Relaxed structures from a DFT study of a free-standing (101) film of 5 cation layers cut from tetragonal (P42/nmc) ZrO2; indexed on a 3.6 × 3.6 × 5.2 Å cell, 1×2 cell, bare

They can include metastable forms, forms that only their symmetry keeps from distorting, and reference structures, such as a clean host or a free molecule. Many lattices were held, and may come from another functional. Learned potentials proposed many of the starting structures, and made any amorphous part.

A film (80 O and 40 Zr atoms), relaxed in r2SCAN+rVV10:
120
Lattice="7.1895 0 0 7.1895 12.6494 0 0 0 27.6" pbc="T T F"
O 0.243 0.18 6.995
O 3.858 0.166 6.981
O 6.944 6.502 6.994
O 10.522 6.491 6.983
O 5.256 3.699 7.265
O 8.847 3.694 7.27
O 9.123 10.025 7.265
O 12.722 10.019 7.269
Zr 3.445 4.664 7.872
Zr 7.037 4.666 7.875
Zr 7.342 10.992 7.874
Zr 10.934 10.99 7.872
Zr 1.597 1.447 7.986
Zr 5.199 1.433 7.981
Zr 5.592 7.77 7.986
Zr 9.18 7.758 7.982
O 3.47 2.266 8.553
O 7.06 2.275 8.561
O 7.319 8.598 8.56
O 10.909 8.592 8.552
O 5.251 5.883 8.806
O 8.85 5.879 8.811
O 9.128 12.208 8.804
O 12.716 12.203 8.811
O 3.474 4.438 9.948
O 7.066 4.442 9.949
O 7.314 10.767 9.947
O 10.903 10.764 9.949
O 1.695 1.681 10.232
O 5.29 1.678 10.236
O 5.495 8.006 10.232
O 9.09 8.003 10.235
Zr 3.494 2.565 10.827
Zr 7.086 2.567 10.83
Zr 7.293 8.892 10.829
Zr 10.885 8.89 10.826
Zr 5.419 5.703 10.859
Zr 9.014 5.703 10.863
Zr 8.961 12.027 10.857
Zr 12.554 12.029 10.863
O 3.567 0.241 11.449
O 7.165 0.242 11.448
O 7.215 6.567 11.448
O 10.812 6.565 11.449
O 5.3 3.814 11.723
O 8.89 3.814 11.723
O 9.077 10.139 11.723
O 12.677 10.139 11.722
O 3.492 2.374 12.908
O 7.087 2.373 12.913
O 7.29 8.698 12.912
O 10.886 8.699 12.907
O 5.413 5.954 13.209
O 9.009 5.957 13.208
O 8.967 12.279 13.209
O 12.56 12.282 13.208
Zr 3.578 0.499 13.788
Zr 7.175 0.495 13.788
Zr 5.378 3.646 13.809
Zr 8.97 3.643 13.807
Zr 7.205 6.82 13.788
Zr 10.801 6.824 13.787
Zr 9.002 9.972 13.808
Zr 12.6 9.968 13.806
O 3.572 4.509 14.388
O 7.17 4.513 14.385
O 7.21 10.838 14.386
O 10.807 10.834 14.388
O 1.698 1.768 14.685
O 5.286 1.77 14.687
O 5.49 8.093 14.684
O 9.091 8.095 14.686
O 3.498 0.327 15.874
O 7.098 0.329 15.872
O 7.28 6.654 15.871
O 10.88 6.652 15.874
O 5.368 3.906 16.147
O 8.957 3.896 16.147
O 9.011 10.23 16.147
O 12.611 10.221 16.147
Zr 3.565 4.761 16.728
Zr 7.164 4.767 16.741
Zr 7.215 11.092 16.742
Zr 10.814 11.085 16.728
Zr 1.696 1.578 16.769
Zr 5.289 1.574 16.767
Zr 5.493 7.903 16.769
Zr 9.09 7.899 16.766
O 3.494 2.464 17.359
O 7.084 2.461 17.365
O 7.295 8.785 17.365
O 10.884 8.789 17.358
O 9.102 6.023 17.641
O 12.466 12.348 17.642
O 5.52 6.031 17.653
O 8.857 12.355 17.654
O 3.729 4.59 18.781
O 7.333 4.582 18.794
O 7.046 10.906 18.795
O 10.651 10.915 18.781
O 1.673 1.883 19.041
O 5.262 1.861 19.038
O 5.515 8.209 19.041
O 9.117 8.185 19.037
Zr 3.403 2.712 19.615
Zr 6.988 2.694 19.608
Zr 7.391 9.017 19.608
Zr 10.975 9.037 19.616
Zr 5.539 5.802 19.724
Zr 9.14 5.802 19.72
Zr 8.838 12.126 19.725
Zr 12.428 12.126 19.721
O 3.453 0.443 20.33
O 7.054 0.446 20.328
O 7.324 6.772 20.326
O 10.925 6.768 20.33
O 5.63 3.962 20.597
O 9.257 3.98 20.617
O 8.751 10.284 20.597
O 12.31 10.304 20.619

A film (80 O and 40 Zr atoms), relaxed in r2SCAN+rVV10:
120
Lattice="7.1895 0 0 7.1895 12.6494 0 0 0 27.7" pbc="T T F"
O 3.883 0.133 7.023
O 6.958 6.47 7.035
O 0.199 0.185 7.08
O 10.61 6.5 7.07
O 5.284 3.688 7.316
O 8.89 3.672 7.327
O 9.124 10.002 7.322
O 12.735 10.006 7.32
Zr 3.492 4.644 7.924
Zr 7.072 4.648 7.935
Zr 7.339 10.97 7.926
Zr 10.942 10.969 7.932
Zr 1.615 1.441 8.049
Zr 5.237 1.386 8.03
Zr 5.595 7.725 8.034
Zr 9.206 7.755 8.046
O 3.504 2.224 8.607
O 7.08 2.28 8.619
O 7.326 8.558 8.613
O 10.93 8.6 8.613
O 9.128 12.192 8.846
O 5.311 5.85 8.876
O 8.888 5.864 8.852
O 12.697 12.169 8.882
O 3.52 4.412 9.991
O 7.138 4.43 10.02
O 7.307 10.741 9.993
O 10.871 10.752 10.019
O 1.715 1.662 10.28
O 5.323 1.651 10.297
O 5.503 7.981 10.293
O 9.11 7.984 10.283
Zr 3.519 2.539 10.877
Zr 7.107 2.55 10.884
Zr 5.46 5.685 10.929
Zr 9.046 5.674 10.907
Zr 7.308 8.865 10.88
Zr 10.904 8.873 10.884
Zr 8.97 11.997 10.902
Zr 12.555 12.011 10.934
O 3.567 0.229 11.504
O 7.175 0.212 11.504
O 10.842 6.536 11.504
O 7.256 6.557 11.502
O 5.372 3.792 11.777
O 8.979 3.789 11.781
O 9.033 10.114 11.782
O 12.641 10.116 11.777
O 3.597 2.354 12.967
O 7.185 2.354 12.963
O 7.228 8.68 12.967
O 10.826 8.677 12.965
O 5.448 5.936 13.261
O 9.035 5.933 13.265
O 8.974 12.253 13.268
O 12.567 12.264 13.261
Zr 3.574 0.478 13.844
Zr 7.178 0.478 13.839
Zr 7.244 6.807 13.843
Zr 10.836 6.798 13.841
Zr 5.441 3.62 13.867
Zr 9.043 3.622 13.861
Zr 8.972 9.95 13.866
Zr 12.565 9.94 13.864
O 3.645 4.494 14.439
O 7.241 4.484 14.446
O 7.172 10.813 14.446
O 10.774 10.813 14.443
O 1.833 1.745 14.739
O 5.434 1.745 14.744
O 5.392 8.067 14.742
O 8.985 8.07 14.742
O 3.641 0.309 15.925
O 7.247 0.306 15.928
O 7.171 6.632 15.929
O 10.774 6.633 15.925
O 5.446 3.885 16.203
O 9.052 3.871 16.203
O 8.967 10.21 16.203
O 12.555 10.193 16.204
Zr 1.912 1.559 16.829
Zr 5.512 1.55 16.824
Zr 7.254 4.738 16.776
Zr 3.651 4.75 16.801
Zr 5.313 7.883 16.829
Zr 8.906 7.875 16.825
Zr 7.162 11.065 16.778
Zr 10.764 11.074 16.797
O 3.714 2.436 17.426
O 7.299 2.446 17.411
O 7.117 8.768 17.416
O 10.702 8.763 17.424
O 5.317 6.007 17.712
O 8.936 5.996 17.691
O 9.097 12.333 17.712
O 12.672 12.32 17.69
O 7.11 4.576 18.829
O 7.309 10.899 18.832
O 3.496 4.558 18.857
O 10.92 10.885 18.852
O 5.539 1.823 19.09
O 1.929 1.868 19.098
O 5.296 8.188 19.096
O 8.881 8.152 19.093
Zr 3.814 2.663 19.659
Zr 7.387 2.706 19.677
Zr 7.026 9.024 19.674
Zr 10.606 8.995 19.662
Zr 5.283 5.777 19.78
Zr 8.869 5.778 19.776
Zr 9.13 12.104 19.781
Zr 12.737 12.102 19.774
O 3.732 0.425 20.38
O 7.336 0.413 20.391
O 7.079 6.741 20.388
O 10.685 6.745 20.384
O 5.225 3.918 20.633
O 9.201 10.249 20.638
O 8.749 3.959 20.677
O 12.848 10.278 20.67
